Relaxed crystal structures

Cs3LiSr6Si16 (I-42d), relaxed in r2SCAN:
{"group": "I-42d", "cell": {"a": 14.411, "c": 14.772}, "sites": [["Li", "4a", 0, 0, 0], ["Cs", "4b", 0, 0, 0.5], ["Cs", "8d", 0.9196, 0.25, 0.125], ["Sr", "8c", 0, 0, 0.2411], ["Sr", "8d", 0.2491, 0.25, 0.125], ["Sr", "8d", 0.576, 0.25, 0.125], ["Si", "16e", 0.1011, 0.286, 0.9462], ["Si", "16e", 0.0819, 0.2494, 0.7879], ["Si", "16e", 0.9552, 0.3138, 0.8736], ["Si", "16e", 1.0043, 0.1608, 0.9052]]}
